Relaxed structures: ZnPS3 on SnS

In the stack, the two sheets are strained by up to about 3% to share a cell.

The stack (P18S86Sn32Zn18), relaxed in r2SCAN+rVV10:
154
Lattice="17.6087 0 0 -8.8044 15.6525 0 0 0 23.6185" pbc="T T F"
Sn 2.423 1.956 7.001
Sn 6.83 1.955 7.004
Sn 11.223 1.955 7.022
Sn 15.635 1.956 7.014
Sn -1.972 5.866 7.016
Sn 2.424 5.871 7.008
Sn 6.83 5.871 7.005
Sn 11.226 5.866 7.018
Sn -1.974 9.777 7.008
Sn 2.423 9.783 7.012
Sn 6.832 9.784 7.012
Sn 11.227 9.777 7.013
Sn -6.383 13.691 7.003
Sn -1.975 13.694 7.006
Sn 2.419 13.696 7.019
Sn 6.831 13.695 7.014
S 12.979 -0.001 7.419
S 17.388 -0.001 7.423
S -0.222 3.91 7.421
S 4.18 3.913 7.375
S 8.58 3.913 7.41
S 12.98 3.909 7.419
S -0.222 7.822 7.419
S 4.182 7.828 7.393
S 8.58 7.828 7.414
S 12.982 7.821 7.41
S -4.625 11.735 7.385
S -0.224 11.735 7.411
S 4.177 11.743 7.409
S 8.581 11.74 7.418
S -4.623 15.649 7.37
S -0.225 15.65 7.411
S 1.995 1.954 9.547
S 6.387 1.956 9.542
S 6.389 5.879 9.544
S -2.412 9.767 9.549
S -6.813 13.693 9.55
S -2.416 13.683 9.546
S 10.777 1.956 9.567
S 15.199 1.951 9.557
S -2.414 5.856 9.562
S 1.989 5.871 9.556
S 10.783 5.865 9.564
S 1.985 9.785 9.558
S 6.39 9.798 9.556
S 10.787 9.777 9.56
S 1.975 13.696 9.566
S 6.394 13.706 9.556
Sn 4.63 3.921 9.909
Sn -4.176 7.808 9.948
Sn 4.628 7.846 9.931
Sn -4.173 11.716 9.92
Sn 4.623 11.761 9.946
Sn -4.187 15.643 9.902
Sn 0.241 -0.001 9.954
Sn 9.01 -0.001 9.956
Sn 13.441 0.004 9.956
Sn 0.233 3.911 9.963
Sn 9.012 3.91 9.951
Sn 13.431 3.899 9.96
Sn 0.225 7.825 9.962
Sn 9.019 7.825 9.957
Sn 0.218 11.739 9.95
Sn 9.032 11.738 9.961
S 4.227 0.174 13.447
S 10.111 0.169 13.401
S 15.959 0.172 13.408
S 1.281 1.88 13.409
S 7.156 1.88 13.407
S 13.028 1.88 13.411
S -1.657 3.682 13.41
S 10.114 3.678 13.428
S 1.301 5.385 13.401
S 7.177 5.391 13.39
S 13.034 5.407 13.408
S -1.649 7.101 13.406
S 4.225 7.081 13.432
S 10.106 7.097 13.425
S -4.575 8.919 13.42
S 1.298 8.9 13.422
S 7.164 8.893 13.408
S -1.634 10.605 13.395
S 4.229 10.577 13.42
S 10.106 10.612 13.401
S 1.299 12.317 13.422
S 7.142 12.312 13.407
S -7.518 14.115 13.413
S -1.647 14.117 13.41
S 4.227 14.103 13.423
S 4.226 3.661 13.466
S -4.585 12.343 13.46
P 0.31 0.171 13.905
P 6.193 0.172 13.926
P 12.063 0.168 13.915
P -2.619 5.394 13.912
P 3.25 5.38 13.933
P 9.127 5.387 13.914
P -5.553 10.618 13.927
P 0.319 10.608 13.913
P 6.188 10.598 13.917
Zn 3.238 1.902 15.025
Zn 9.104 1.903 15.003
Zn 14.976 1.907 15.001
Zn 0.303 3.664 15.027
Zn 6.182 3.671 15.04
Zn 12.05 3.668 15.036
Zn 0.3 7.126 15.001
Zn 6.179 7.126 15.006
Zn 12.047 7.117 15.015
Zn -2.625 8.888 15.032
Zn 3.247 8.888 15.045
Zn 9.106 8.884 15.031
Zn -2.627 12.343 15.01
Zn 3.243 12.35 15.008
Zn 9.107 12.346 14.999
Zn -5.565 14.103 15.047
Zn 0.304 14.103 15.032
Zn 6.177 14.103 15.032
P 0.302 0.172 16.098
P 6.181 0.171 16.116
P 12.048 0.171 16.106
P -2.63 5.39 16.104
P 3.236 5.386 16.12
P 9.113 5.389 16.105
P -5.566 10.608 16.115
P 0.307 10.606 16.104
P 6.177 10.604 16.108
S 2.252 0.173 16.624
S 8.138 0.175 16.622
S 13.998 0.175 16.627
S -0.667 1.879 16.606
S 5.214 1.878 16.621
S 11.074 1.878 16.605
S 2.262 3.678 16.621
S 8.141 3.678 16.604
S 14.01 3.68 16.608
S -0.677 5.392 16.618
S 5.19 5.394 16.633
S 11.06 5.391 16.633
S -3.599 7.098 16.61
S 2.265 7.098 16.61
S 8.137 7.095 16.606
S -0.663 8.897 16.605
S 5.214 8.892 16.616
S 11.075 8.893 16.605
S -3.614 10.608 16.631
S 2.255 10.611 16.629
S 8.131 10.611 16.619
S -6.542 12.312 16.618
S -0.667 12.314 16.606
S 5.205 12.311 16.61
S -3.588 14.114 16.621
S 2.271 14.116 16.609
S 8.141 14.113 16.605
